Relaxed structures from a DFT study of these cases:
- tetrakis(dimethylamido)hafnium adsorbed on a full inhibitor layer of HCOOH (bound by HCOOH → CHO2* + ½ H2; 7.6 per nm²) on bare Ru(0001)
- the reaction Hf(NMe2)4 → C8H23HfN4* + H* (by C-H scission; Hf(NMe2)4 = tetrakis(dimethylamido)hafnium) at a full inhibitor layer of HCOOH (bound by HCOOH → CHO2* + ½ H2; 7.6 per nm²) on bare Ru(0001)
- the reaction [CHO2]* + Hf(NMe2)4 → NMe2* + [CHO2]Hf(NMe2)3* (Hf(NMe2)4 = tetrakis(dimethylamido)hafnium) at a full inhibitor layer of HCOOH (bound by HCOOH → CHO2* + ½ H2; 7.6 per nm²) on bare Ru(0001)
- the reaction Hf(NMe2)4 → Hf(NMe2)3* + NMe2* (Hf(NMe2)4 = tetrakis(dimethylamido)hafnium) at a full inhibitor layer of HCOOH (bound by HCOOH → CHO2* + ½ H2; 7.6 per nm²) on bare Ru(0001)
- tetrakis(dimethylamido)hafnium adsorbed on a full inhibitor layer of HCOOH (bound by HCOOH → CHO2* + ½ H2; 7.6 per nm²), less one molecule per cell, on bare Ru(0001)
- the reaction Hf(NMe2)4 → C8H23HfN4* + H* (by C-H scission; Hf(NMe2)4 = tetrakis(dimethylamido)hafnium) at a full inhibitor layer of HCOOH (bound by HCOOH → CHO2* + ½ H2; 7.6 per nm²), less one molecule per cell, on bare Ru(0001)
- the reaction Hf(NMe2)4 → Hf(NMe2)3* + NMe2* (Hf(NMe2)4 = tetrakis(dimethylamido)hafnium) at a full inhibitor layer of HCOOH (bound by HCOOH → CHO2* + ½ H2; 7.6 per nm²), less one molecule per cell, on bare Ru(0001)
- the reaction [CHO2]* + Hf(NMe2)4 → NMe2* + [CHO2]Hf(NMe2)3* (Hf(NMe2)4 = tetrakis(dimethylamido)hafnium) at a full inhibitor layer of HCOOH (bound by HCOOH → CHO2* + ½ H2; 7.6 per nm²), less one molecule per cell, on bare Ru(0001)

They can include metastable forms and reference structures, such as a clean host or a free molecule. Learned potentials proposed many of the starting structures, and made any amorphous part.

A slab (C19H35HfN4O22Ru100), relaxed in r2SCAN+rVV10 with the first 50 atoms held:
181
Lattice="13.485 0 0 -6.7425 11.6784 0 0 0 30" pbc="T T F"
Ru 0 1.557 6
Ru 2.697 1.557 6
Ru 5.394 1.557 6
Ru 8.091 1.557 6
Ru 10.788 1.557 6
Ru -1.349 3.893 6
Ru 1.348 3.893 6
Ru 4.045 3.893 6
Ru 6.742 3.893 6
Ru 9.439 3.893 6
Ru -2.697 6.229 6
Ru 0 6.229 6
Ru 2.697 6.229 6
Ru 5.394 6.229 6
Ru 8.091 6.229 6
Ru -4.046 8.564 6
Ru -1.349 8.564 6
Ru 1.348 8.564 6
Ru 4.045 8.564 6
Ru 6.742 8.564 6
Ru -5.394 10.9 6
Ru -2.697 10.9 6
Ru 0 10.9 6
Ru 2.697 10.9 6
Ru 5.394 10.9 6
Ru 1.348 0.779 8.126
Ru 4.045 0.779 8.126
Ru 6.742 0.779 8.126
Ru 9.439 0.779 8.126
Ru 12.136 0.779 8.126
Ru 0 3.114 8.126
Ru 2.697 3.114 8.126
Ru 5.394 3.114 8.126
Ru 8.091 3.114 8.126
Ru 10.788 3.114 8.126
Ru -1.349 5.45 8.126
Ru 1.348 5.45 8.126
Ru 4.045 5.45 8.126
Ru 6.742 5.45 8.126
Ru 9.439 5.45 8.126
Ru -2.697 7.786 8.126
Ru 0 7.786 8.126
Ru 2.697 7.786 8.126
Ru 5.394 7.786 8.126
Ru 8.091 7.786 8.126
Ru -4.046 10.121 8.126
Ru -1.349 10.121 8.126
Ru 1.348 10.121 8.126
Ru 4.045 10.121 8.126
Ru 6.742 10.121 8.126
Ru 2.693 1.558 10.246
Ru 5.388 1.558 10.249
Ru 8.098 1.561 10.24
Ru 5.401 6.221 10.248
Ru -1.346 8.554 10.237
Ru 1.345 8.573 10.246
Ru 4.044 8.568 10.25
Ru 0.006 1.558 10.26
Ru 10.786 1.559 10.259
Ru -1.349 3.888 10.259
Ru 1.348 3.895 10.268
Ru 4.044 3.888 10.255
Ru 6.74 3.89 10.257
Ru 9.438 3.889 10.261
Ru -2.692 6.226 10.257
Ru 0.005 6.229 10.259
Ru 2.701 6.224 10.256
Ru 8.096 6.228 10.258
Ru -4.049 8.567 10.256
Ru 6.74 8.562 10.256
Ru -5.39 10.897 10.262
Ru -2.702 10.9 10.253
Ru 0.005 10.897 10.253
Ru 2.692 10.909 10.259
Ru 5.395 10.902 10.26
Ru 2.686 7.79 12.246
Ru 1.355 0.738 12.306
Ru 4.061 0.767 12.278
Ru 6.732 0.759 12.265
Ru 9.445 0.782 12.314
Ru 12.11 0.791 12.298
Ru 0.019 3.113 12.306
Ru 2.686 3.084 12.313
Ru 5.395 3.097 12.297
Ru 8.055 3.093 12.303
Ru 10.779 3.139 12.302
Ru 4.052 5.446 12.287
Ru 9.462 5.433 12.299
Ru -1.307 5.475 12.299
Ru 1.399 5.476 12.304
Ru 6.756 5.466 12.294
Ru -2.712 7.804 12.291
Ru -0.001 7.791 12.296
Ru 5.356 7.796 12.286
Ru 8.073 7.767 12.296
Ru -4.013 10.106 12.305
Ru -1.338 10.136 12.262
Ru 1.328 10.131 12.306
Ru 4.046 10.098 12.29
Ru 6.757 10.128 12.294
H -1.333 11.677 13.359
O 1.262 0.506 14.389
O 9.642 0.766 14.398
O 11.897 0.817 14.367
O 2.464 2.987 14.402
O 7.804 2.984 14.385
O 0.209 3.119 14.372
O 5.551 3.059 14.372
O 10.726 3.347 14.369
O 9.59 5.285 14.375
O 3.96 5.48 14.367
O 6.821 5.644 14.363
O -1.119 5.68 14.369
O 1.72 5.68 14.398
O 7.938 7.597 14.369
O -0.094 7.687 14.381
O 5.161 7.923 14.371
O -2.798 7.955 14.378
O -3.849 9.937 14.405
O 4.088 9.893 14.381
O 1.424 9.957 14.362
O 6.856 10.253 14.376
C 10.778 0.781 14.935
C 1.32 3.015 14.936
C 6.674 3.041 14.932
C 10.196 4.335 14.928
C 2.855 5.594 14.938
C 7.37 6.623 14.923
C -0.616 6.682 14.93
C 4.654 8.921 14.935
C -6.072 11.222 14.94
C -3.344 8.923 14.951
H 3.394 0.883 15.238
H -1.974 11.295 15.292
C 1.174 10.293 15.515
C 4.312 0.509 15.697
O 0.259 11.115 15.889
H 10.799 0.76 16.035
H 1.298 2.961 16.035
H 6.666 3.052 16.031
H 10.266 4.371 16.024
H 2.873 5.629 16.039
H 7.351 6.63 16.021
H -0.63 6.681 16.029
H 4.69 8.934 16.035
H -6.095 11.23 16.039
H -3.364 8.897 16.051
H 1.784 9.845 16.314
H 4.425 3.117 16.535
H 8.761 1.803 16.59
N 4.868 1.076 16.693
C 4.236 2.287 17.22
H 8.506 3.424 17.219
H 3.155 2.153 17.303
C 8.67 2.379 17.518
Hf 6.683 0.153 17.856
H 9.635 2.338 18.049
H -3.243 11.057 18.014
H 1.526 8.421 18.084
H 4.645 2.511 18.204
H 3.379 10.121 18.229
N 7.581 1.892 18.343
H -0.103 8.931 18.565
N 1.317 10.478 18.598
H 9.713 0.073 18.797
C 0.963 9.086 18.763
C 2.713 10.695 18.898
C -2.923 10.99 19.054
N -1.532 11.357 19.202
H 7.134 3.742 19.254
H -3.105 9.96 19.396
C 7.383 2.704 19.522
H -3.579 11.642 19.652
H 1.163 8.734 19.787
H 2.962 10.385 19.926
H 6.567 2.31 20.131
H 8.288 2.739 20.146
C -1.129 11.224 20.592
H -0.07 11.464 20.718
H -1.28 10.198 20.961
H 5.031 0.215 21.243

A slab (C19H35HfN4O22Ru100), relaxed in r2SCAN+rVV10 with the first 50 atoms held:
181
Lattice="13.485 0 0 -6.7425 11.6784 0 0 0 30" pbc="T T F"
Ru 0 1.557 6
Ru 2.697 1.557 6
Ru 5.394 1.557 6
Ru 8.091 1.557 6
Ru 10.788 1.557 6
Ru -1.349 3.893 6
Ru 1.348 3.893 6
Ru 4.045 3.893 6
Ru 6.742 3.893 6
Ru 9.439 3.893 6
Ru -2.697 6.229 6
Ru 0 6.229 6
Ru 2.697 6.229 6
Ru 5.394 6.229 6
Ru 8.091 6.229 6
Ru -4.046 8.564 6
Ru -1.349 8.564 6
Ru 1.348 8.564 6
Ru 4.045 8.564 6
Ru 6.742 8.564 6
Ru -5.394 10.9 6
Ru -2.697 10.9 6
Ru 0 10.9 6
Ru 2.697 10.9 6
Ru 5.394 10.9 6
Ru 1.348 0.779 8.126
Ru 4.045 0.779 8.126
Ru 6.742 0.779 8.126
Ru 9.439 0.779 8.126
Ru 12.136 0.779 8.126
Ru 0 3.114 8.126
Ru 2.697 3.114 8.126
Ru 5.394 3.114 8.126
Ru 8.091 3.114 8.126
Ru 10.788 3.114 8.126
Ru -1.349 5.45 8.126
Ru 1.348 5.45 8.126
Ru 4.045 5.45 8.126
Ru 6.742 5.45 8.126
Ru 9.439 5.45 8.126
Ru -2.697 7.786 8.126
Ru 0 7.786 8.126
Ru 2.697 7.786 8.126
Ru 5.394 7.786 8.126
Ru 8.091 7.786 8.126
Ru -4.046 10.121 8.126
Ru -1.349 10.121 8.126
Ru 1.348 10.121 8.126
Ru 4.045 10.121 8.126
Ru 6.742 10.121 8.126
Ru 2.691 1.563 10.24
Ru 8.1 1.562 10.238
Ru 4.048 3.887 10.249
Ru 0.001 6.235 10.246
Ru -1.348 8.555 10.234
Ru -2.703 10.903 10.25
Ru 0.008 10.893 10.248
Ru 0.003 1.558 10.26
Ru 5.39 1.56 10.252
Ru 10.787 1.56 10.259
Ru -1.352 3.888 10.256
Ru 1.347 3.885 10.255
Ru 6.74 3.892 10.258
Ru 9.437 3.89 10.261
Ru -2.694 6.226 10.255
Ru 2.703 6.229 10.254
Ru 5.397 6.223 10.254
Ru 8.093 6.231 10.258
Ru -4.048 8.567 10.257
Ru 1.356 8.574 10.258
Ru 4.035 8.563 10.262
Ru 6.742 8.565 10.257
Ru -5.392 10.899 10.262
Ru 2.695 10.906 10.262
Ru 5.394 10.899 10.263
Ru 1.354 5.447 12.241
Ru 1.363 0.753 12.303
Ru 4.059 0.769 12.273
Ru 6.731 0.762 12.256
Ru 9.452 0.79 12.31
Ru 12.11 0.787 12.3
Ru 0.023 3.116 12.303
Ru 2.69 3.107 12.304
Ru 5.395 3.099 12.299
Ru 8.056 3.098 12.302
Ru 10.781 3.144 12.299
Ru 4.041 5.439 12.287
Ru 9.461 5.437 12.296
Ru -1.3 5.477 12.29
Ru 6.755 5.471 12.298
Ru 2.682 7.738 12.306
Ru -2.705 7.805 12.29
Ru 0.001 7.795 12.286
Ru 5.375 7.81 12.292
Ru 8.079 7.771 12.298
Ru -4.011 10.11 12.304
Ru -1.346 10.14 12.251
Ru 1.333 10.139 12.307
Ru 4.038 10.098 12.298
Ru 6.767 10.139 12.299
H 5.37 0.008 13.352
O 0.976 10.502 14.35
O 1.314 0.554 14.386
O 9.652 0.795 14.395
O 11.906 0.828 14.371
O 5.547 3.02 14.376
O 7.803 2.986 14.377
O 2.498 3.108 14.39
O 0.242 3.187 14.378
O 10.752 3.364 14.365
O 9.621 5.305 14.37
O 3.922 5.489 14.367
O -1.032 5.671 14.376
O 6.831 5.659 14.372
O 2.612 7.32 14.398
O 7.982 7.593 14.368
O -0.07 7.704 14.379
O -2.764 7.968 14.379
O 5.295 8.023 14.373
O 4.069 9.906 14.387
O -3.814 9.952 14.406
O 6.89 10.309 14.38
C 10.785 0.803 14.939
C 6.674 3.012 14.931
C 1.364 3.113 14.935
C 10.24 4.363 14.923
C 3.26 6.379 14.938
C 7.403 6.629 14.926
C -0.577 6.698 14.935
C 4.732 8.991 14.937
C -6.032 11.279 14.94
C -3.31 8.939 14.951
H 3.997 0.343 15.429
H 1.832 9.019 15.434
C 1.271 9.957 15.423
H -1.235 10.919 15.461
C 4.946 0.063 15.893
H 10.796 0.783 16.04
H 6.676 3.005 16.029
H 1.354 3.07 16.035
H 10.343 4.418 16.014
H 3.23 6.338 16.038
H 7.397 6.634 16.026
H -0.605 6.71 16.035
H 4.796 9.025 16.034
H -6.061 11.293 16.039
H -3.329 8.913 16.052
O 0.903 10.45 16.545
H 9.06 2.339 16.626
H 3.73 1.954 16.838
N 5.412 0.665 16.914
H 8.351 3.869 17.128
C 4.601 1.748 17.464
H 5.209 2.648 17.547
C 8.755 2.917 17.504
H 2.824 9.519 17.682
H 4.377 10.366 17.845
Hf 7.502 0.193 18.038
H 9.658 3.157 18.089
N 7.777 2.201 18.295
C 3.405 10.174 18.331
H 4.292 1.471 18.475
N 2.702 11.411 18.598
H -2.015 10.558 18.669
H 11.241 0.794 18.972
H 6.779 3.934 18.988
H 3.624 9.623 19.259
C 10.271 0.567 19.446
C 7.266 3.022 19.37
H 9.775 1.511 19.671
C -1.599 10.632 19.675
N -0.314 11.296 19.661
H 6.535 2.471 19.963
H 8.071 3.356 20.045
H -1.523 9.613 20.082
H -2.324 11.174 20.303
H 10.501 0.069 20.402
H 7.964 0.193 20.978
C 0.251 11.372 20.994
H 0.395 10.374 21.433
H 6.335 0.258 21.672

A slab (C11H11O22Ru100), relaxed in r2SCAN+rVV10 with the first 50 atoms held:
144
Lattice="13.485 0 0 -6.7425 11.6784 0 0 0 25" pbc="T T F"
Ru 0 1.557 6
Ru 2.697 1.557 6
Ru 5.394 1.557 6
Ru 8.091 1.557 6
Ru 10.788 1.557 6
Ru -1.349 3.893 6
Ru 1.348 3.893 6
Ru 4.045 3.893 6
Ru 6.742 3.893 6
Ru 9.439 3.893 6
Ru -2.697 6.229 6
Ru 0 6.229 6
Ru 2.697 6.229 6
Ru 5.394 6.229 6
Ru 8.091 6.229 6
Ru -4.046 8.564 6
Ru -1.349 8.564 6
Ru 1.348 8.564 6
Ru 4.045 8.564 6
Ru 6.742 8.564 6
Ru -5.394 10.9 6
Ru -2.697 10.9 6
Ru 0 10.9 6
Ru 2.697 10.9 6
Ru 5.394 10.9 6
Ru 1.348 0.779 8.126
Ru 4.045 0.779 8.126
Ru 6.742 0.779 8.126
Ru 9.439 0.779 8.126
Ru 12.136 0.779 8.126
Ru 0 3.114 8.126
Ru 2.697 3.114 8.126
Ru 5.394 3.114 8.126
Ru 8.091 3.114 8.126
Ru 10.788 3.114 8.126
Ru -1.349 5.45 8.126
Ru 1.348 5.45 8.126
Ru 4.045 5.45 8.126
Ru 6.742 5.45 8.126
Ru 9.439 5.45 8.126
Ru -2.697 7.786 8.126
Ru 0 7.786 8.126
Ru 2.697 7.786 8.126
Ru 5.394 7.786 8.126
Ru 8.091 7.786 8.126
Ru -4.046 10.121 8.126
Ru -1.349 10.121 8.126
Ru 1.348 10.121 8.126
Ru 4.045 10.121 8.126
Ru 6.742 10.121 8.126
Ru 2.699 1.558 10.248
Ru 4.049 3.887 10.248
Ru -0.002 6.231 10.246
Ru 0.008 10.897 10.223
Ru 0.003 1.558 10.262
Ru 5.392 1.562 10.256
Ru 8.086 1.567 10.251
Ru 10.791 1.563 10.256
Ru -1.352 3.889 10.257
Ru 1.346 3.885 10.256
Ru 6.739 3.893 10.265
Ru 9.437 3.89 10.265
Ru -2.695 6.227 10.26
Ru 2.703 6.229 10.255
Ru 5.397 6.223 10.257
Ru 8.092 6.231 10.261
Ru -4.049 8.566 10.26
Ru -1.354 8.562 10.253
Ru 1.36 8.568 10.251
Ru 4.039 8.561 10.262
Ru 6.743 8.564 10.259
Ru -5.391 10.899 10.26
Ru -2.7 10.902 10.256
Ru 2.703 10.901 10.251
Ru 5.394 10.9 10.264
Ru 1.353 5.448 12.242
Ru 6.74 0.719 12.27
Ru 1.357 0.753 12.3
Ru 4.045 0.777 12.272
Ru 9.455 0.785 12.289
Ru 12.104 0.789 12.305
Ru 0.019 3.117 12.305
Ru 2.687 3.11 12.302
Ru 5.399 3.091 12.304
Ru 8.054 3.098 12.312
Ru 10.782 3.144 12.304
Ru 4.04 5.441 12.291
Ru 9.461 5.435 12.301
Ru -1.304 5.477 12.299
Ru 6.753 5.473 12.304
Ru 2.68 7.744 12.308
Ru -2.71 7.805 12.298
Ru 0.002 7.784 12.281
Ru 5.374 7.811 12.299
Ru 8.077 7.771 12.303
Ru -4.005 10.115 12.301
Ru -1.313 10.149 12.257
Ru 1.331 10.143 12.266
Ru 4.033 10.094 12.297
Ru 6.769 10.14 12.302
O 0.212 10.934 13.928
O 1.294 0.569 14.369
O 9.605 0.745 14.354
O 11.858 0.823 14.372
O 5.553 2.985 14.362
O 7.804 2.984 14.384
O 2.491 3.126 14.368
O 0.237 3.188 14.374
O 10.721 3.345 14.366
O 9.601 5.29 14.374
O 3.894 5.509 14.362
O -1.037 5.685 14.379
O 6.822 5.667 14.37
O 2.596 7.352 14.388
O 7.982 7.598 14.368
O -0.07 7.719 14.364
O -2.767 7.994 14.38
O 5.284 8.033 14.379
O 4.05 9.908 14.377
O -3.757 10.01 14.383
O 6.899 10.309 14.379
C 10.727 0.784 14.921
C 6.672 2.96 14.935
C 1.364 3.118 14.926
C 10.171 4.32 14.931
C 3.231 6.404 14.929
C 7.397 6.636 14.926
C -0.577 6.718 14.929
C -3.257 9.002 14.943
C 4.705 8.997 14.937
C -6.026 11.286 14.934
C 0.407 10.969 15.254
H 1.066 10.149 15.585
O 6.647 0.104 15.979
H 10.716 0.783 16.019
H 6.658 2.9 16.029
H 1.368 3.067 16.023
H 10.191 4.324 16.028
H 3.19 6.357 16.028
H 7.388 6.641 16.024
H -0.603 6.737 16.027
H -3.232 9.015 16.041
H 4.754 9.032 16.034
H -6.035 11.301 16.032

A slab (C19H35HfN4O22Ru100), relaxed in r2SCAN+rVV10 with the first 50 atoms held:
181
Lattice="13.485 0 0 -6.7425 11.6784 0 0 0 30" pbc="T T F"
Ru 0 1.557 6
Ru 2.697 1.557 6
Ru 5.394 1.557 6
Ru 8.091 1.557 6
Ru 10.788 1.557 6
Ru -1.349 3.893 6
Ru 1.348 3.893 6
Ru 4.045 3.893 6
Ru 6.742 3.893 6
Ru 9.439 3.893 6
Ru -2.697 6.229 6
Ru 0 6.229 6
Ru 2.697 6.229 6
Ru 5.394 6.229 6
Ru 8.091 6.229 6
Ru -4.046 8.564 6
Ru -1.349 8.564 6
Ru 1.348 8.564 6
Ru 4.045 8.564 6
Ru 6.742 8.564 6
Ru -5.394 10.9 6
Ru -2.697 10.9 6
Ru 0 10.9 6
Ru 2.697 10.9 6
Ru 5.394 10.9 6
Ru 1.348 0.779 8.126
Ru 4.045 0.779 8.126
Ru 6.742 0.779 8.126
Ru 9.439 0.779 8.126
Ru 12.136 0.779 8.126
Ru 0 3.114 8.126
Ru 2.697 3.114 8.126
Ru 5.394 3.114 8.126
Ru 8.091 3.114 8.126
Ru 10.788 3.114 8.126
Ru -1.349 5.45 8.126
Ru 1.348 5.45 8.126
Ru 4.045 5.45 8.126
Ru 6.742 5.45 8.126
Ru 9.439 5.45 8.126
Ru -2.697 7.786 8.126
Ru 0 7.786 8.126
Ru 2.697 7.786 8.126
Ru 5.394 7.786 8.126
Ru 8.091 7.786 8.126
Ru -4.046 10.121 8.126
Ru -1.349 10.121 8.126
Ru 1.348 10.121 8.126
Ru 4.045 10.121 8.126
Ru 6.742 10.121 8.126
Ru 0.016 1.569 10.245
Ru 10.779 1.567 10.244
Ru -4.05 8.552 10.246
Ru -5.409 10.901 10.228
Ru 5.389 10.89 10.236
Ru 2.697 1.557 10.253
Ru 5.386 1.557 10.263
Ru 8.083 1.56 10.257
Ru -1.349 3.889 10.255
Ru 1.352 3.895 10.265
Ru 4.045 3.888 10.258
Ru 6.738 3.894 10.26
Ru 9.441 3.891 10.26
Ru -2.696 6.223 10.259
Ru 0.01 6.227 10.261
Ru 2.705 6.235 10.263
Ru 5.398 6.232 10.256
Ru 8.095 6.227 10.259
Ru -1.346 8.555 10.257
Ru 1.35 8.566 10.255
Ru 4.045 8.572 10.261
Ru 6.739 8.565 10.25
Ru -2.692 10.907 10.251
Ru -0.004 10.895 10.257
Ru 2.689 10.905 10.257
Ru 12.142 0.802 12.229
Ru -4.06 10.115 12.232
Ru 1.322 0.693 12.303
Ru 6.733 0.745 12.298
Ru 4.031 0.759 12.312
Ru 9.452 0.799 12.291
Ru 0.016 3.114 12.301
Ru 2.674 3.065 12.307
Ru 5.41 3.114 12.302
Ru 8.067 3.11 12.295
Ru 10.791 3.126 12.302
Ru 4.053 5.433 12.295
Ru 9.467 5.428 12.308
Ru -1.308 5.46 12.295
Ru 1.406 5.454 12.301
Ru 6.751 5.48 12.296
Ru -2.718 7.792 12.296
Ru 0.017 7.763 12.3
Ru 2.722 7.819 12.304
Ru 5.376 7.827 12.3
Ru 8.084 7.771 12.299
Ru -1.379 10.085 12.284
Ru 1.323 10.13 12.301
Ru 4.036 10.174 12.294
Ru 6.741 10.185 12.292
N -6.115 11.268 14.029
H -4.465 9.909 14.301
O 3.798 0.452 14.4
O 6.735 0.512 14.386
O 9.628 0.744 14.382
H 12.462 0.899 14.439
O 2.428 2.85 14.408
O 0.182 3.059 14.386
O 7.893 3.082 14.369
O 5.645 3.152 14.363
O 10.752 3.29 14.365
O 9.632 5.247 14.385
O 3.936 5.359 14.379
O 1.69 5.456 14.387
O -1.096 5.608 14.367
O 6.826 5.667 14.37
O 0.01 7.571 14.378
O 7.987 7.591 14.374
O -2.747 8.003 14.393
O 2.935 7.953 14.383
O 5.189 7.981 14.382
O -1.569 9.915 14.361
O 1.137 10.249 14.384
O 3.975 10.458 14.376
C 13.171 0.218 14.94
C 1.294 2.949 14.947
C 6.771 3.123 14.921
C 10.211 4.272 14.929
C 2.818 5.399 14.937
C -0.506 6.564 14.924
C 7.404 6.628 14.927
C 4.061 8.017 14.933
C -2.144 8.963 14.934
C -5.257 10.44 14.859
C 0.524 11.192 14.935
C 3.425 11.438 14.935
H 7.631 9.653 15.328
C 4.129 0.957 15.466
H 4.606 1.934 15.513
H 5.867 11.132 15.483
H -4.752 11.049 15.619
H 0.223 0.841 15.667
H 1.282 2.928 16.049
H 6.767 3.127 16.022
H 10.245 4.278 16.027
H 2.819 5.377 16.039
H -0.452 6.525 16.022
H 7.397 6.627 16.027
H 4.061 8.097 16.031
H -2.131 8.986 16.035
H 0.457 11.155 16.034
H 3.436 11.44 16.037
O 3.909 0.359 16.602
H -3.62 7.549 16.788
H -4.877 8.764 16.93
C -4.153 8.184 17.509
H 0.257 1.533 17.876
H 6.105 10.888 17.909
H 8.768 7.528 18.188
Hf -3.536 11.057 18.215
H -1.615 7.724 18.264
N -3.256 9.055 18.257
H 1.888 1.826 18.503
C 0.978 1.227 18.647
H 7.087 9.609 18.646
H -0.78 11.3 18.565
N -5.467 11.485 18.574
C 6.832 10.668 18.704
C -2.247 8.293 18.962
C 5.718 0.113 19.515
H 6.135 1.129 19.468
H -1.604 8.95 19.549
H 0.559 1.504 19.625
H -2.706 7.567 19.649
N 4.284 0.127 19.736
H 6.331 10.844 19.666
H -0.495 11.245 20.308
C 3.912 0.779 20.969
H 4.264 1.821 21
H 2.827 0.782 21.083
H 4.34 0.264 21.84

A slab (C19H35HfN4O22Ru100), relaxed in r2SCAN+rVV10 with the first 50 atoms held:
181
Lattice="13.485 0 0 -6.7425 11.6784 0 0 0 30" pbc="T T F"
Ru 0 1.557 6
Ru 2.697 1.557 6
Ru 5.394 1.557 6
Ru 8.091 1.557 6
Ru 10.788 1.557 6
Ru -1.349 3.893 6
Ru 1.348 3.893 6
Ru 4.045 3.893 6
Ru 6.742 3.893 6
Ru 9.439 3.893 6
Ru -2.697 6.229 6
Ru 0 6.229 6
Ru 2.697 6.229 6
Ru 5.394 6.229 6
Ru 8.091 6.229 6
Ru -4.046 8.564 6
Ru -1.349 8.564 6
Ru 1.348 8.564 6
Ru 4.045 8.564 6
Ru 6.742 8.564 6
Ru -5.394 10.9 6
Ru -2.697 10.9 6
Ru 0 10.9 6
Ru 2.697 10.9 6
Ru 5.394 10.9 6
Ru 1.348 0.779 8.126
Ru 4.045 0.779 8.126
Ru 6.742 0.779 8.126
Ru 9.439 0.779 8.126
Ru 12.136 0.779 8.126
Ru 0 3.114 8.126
Ru 2.697 3.114 8.126
Ru 5.394 3.114 8.126
Ru 8.091 3.114 8.126
Ru 10.788 3.114 8.126
Ru -1.349 5.45 8.126
Ru 1.348 5.45 8.126
Ru 4.045 5.45 8.126
Ru 6.742 5.45 8.126
Ru 9.439 5.45 8.126
Ru -2.697 7.786 8.126
Ru 0 7.786 8.126
Ru 2.697 7.786 8.126
Ru 5.394 7.786 8.126
Ru 8.091 7.786 8.126
Ru -4.046 10.121 8.126
Ru -1.349 10.121 8.126
Ru 1.348 10.121 8.126
Ru 4.045 10.121 8.126
Ru 6.742 10.121 8.126
Ru 0.014 1.572 10.243
Ru 2.695 1.556 10.241
Ru 5.39 1.56 10.244
Ru 10.781 1.566 10.243
Ru -4.047 8.552 10.241
Ru 6.74 8.567 10.25
Ru -5.415 10.905 10.229
Ru -2.692 10.907 10.243
Ru 5.391 10.889 10.242
Ru 8.082 1.564 10.257
Ru -1.349 3.889 10.257
Ru 1.351 3.892 10.265
Ru 4.046 3.891 10.254
Ru 6.738 3.894 10.263
Ru 9.44 3.89 10.265
Ru -2.697 6.223 10.261
Ru 0.008 6.227 10.262
Ru 2.704 6.234 10.263
Ru 5.399 6.231 10.256
Ru 8.095 6.226 10.259
Ru -1.346 8.556 10.26
Ru 1.349 8.565 10.254
Ru 4.043 8.573 10.261
Ru -0.002 10.894 10.256
Ru 2.688 10.904 10.259
Ru 12.145 0.803 12.233
Ru -4.054 10.136 12.229
Ru 1.333 0.69 12.311
Ru 6.721 0.742 12.292
Ru 4.036 0.761 12.261
Ru 9.454 0.799 12.289
Ru 2.683 3.042 12.299
Ru 0.024 3.105 12.31
Ru 5.395 3.097 12.303
Ru 8.055 3.11 12.305
Ru 10.793 3.123 12.305
Ru 1.406 5.448 12.301
Ru 4.053 5.429 12.293
Ru 9.466 5.428 12.31
Ru -1.308 5.459 12.295
Ru 6.75 5.482 12.299
Ru -2.714 7.795 12.301
Ru 0.015 7.765 12.3
Ru 2.719 7.817 12.302
Ru 5.372 7.828 12.298
Ru 8.082 7.773 12.296
Ru -1.393 10.104 12.286
Ru 1.319 10.129 12.302
Ru 4.038 10.176 12.296
Ru 6.755 10.175 12.304
N -6.017 11.224 14.025
H -4.415 9.78 14.138
O 6.707 0.504 14.364
O 9.629 0.744 14.375
O 2.477 2.749 14.387
O 0.234 3 14.386
O 5.575 3.058 14.374
O 7.829 3.074 14.375
O 10.742 3.29 14.365
O 9.621 5.244 14.382
O 3.935 5.342 14.372
O 1.689 5.419 14.383
O -1.097 5.612 14.362
O 6.824 5.684 14.368
O -0.001 7.58 14.373
O 7.962 7.625 14.371
O 2.92 7.949 14.376
O -2.737 8.023 14.399
O 5.173 7.972 14.373
O -1.692 10.013 14.363
O 1.115 10.248 14.377
O 4 10.471 14.377
H 12.565 0.784 14.565
C -4.944 10.552 14.745
C 1.348 2.854 14.943
C 6.704 3.057 14.93
C 10.198 4.27 14.929
C 2.817 5.362 14.934
C -0.514 6.572 14.921
C 7.384 6.658 14.926
C 4.046 8.005 14.928
C -2.223 9.032 14.944
C 0.495 11.191 14.929
C 3.444 11.45 14.935
C 13.304 0.107 15.018
H -4.223 11.266 15.15
H -5.35 9.924 15.55
H 6.038 10.979 15.541
H 0.377 0.702 15.75
H 4.498 1.582 15.795
H 1.35 2.8 16.04
H 6.705 3.036 16.029
H 10.226 4.275 16.028
H 2.82 5.325 16.034
H -0.46 6.533 16.018
H 7.367 6.665 16.025
H 4.047 8.074 16.026
H -2.274 9.093 16.04
H 0.411 11.159 16.023
H 3.464 11.463 16.036
C 4.17 0.976 16.652
H -4.022 7.759 16.812
O 2.981 1.063 17.085
O 4.965 0.165 17.22
H 8.287 8.841 17.576
H -1.672 7.784 17.675
C -4.287 8.263 17.753
H 0.794 1.384 18.045
H 13.029 0.141 18.243
N -3.218 9.126 18.221
H 8.963 7.483 18.494
C -2.032 8.357 18.544
Hf -3.361 11.125 18.602
C 0.399 0.634 18.729
H -1.215 9.007 18.868
N -5.315 11.364 19.084
H -2.225 7.633 19.349
H -0.515 11.221 19.391
H 0.009 1.151 19.618
H 6.845 9.793 19.609
C -5.805 10.373 20.027
H -5.015 9.662 20.298
N -2.378 11.572 20.315
C -0.933 11.445 20.376
H 6.274 0.702 20.717
H -6.16 10.841 20.957
H -0.622 10.649 21.069
H 2.729 0.378 21.532
C 3.811 0.267 21.6
H 4.229 1.221 21.952
H -2.709 11.191 22.37
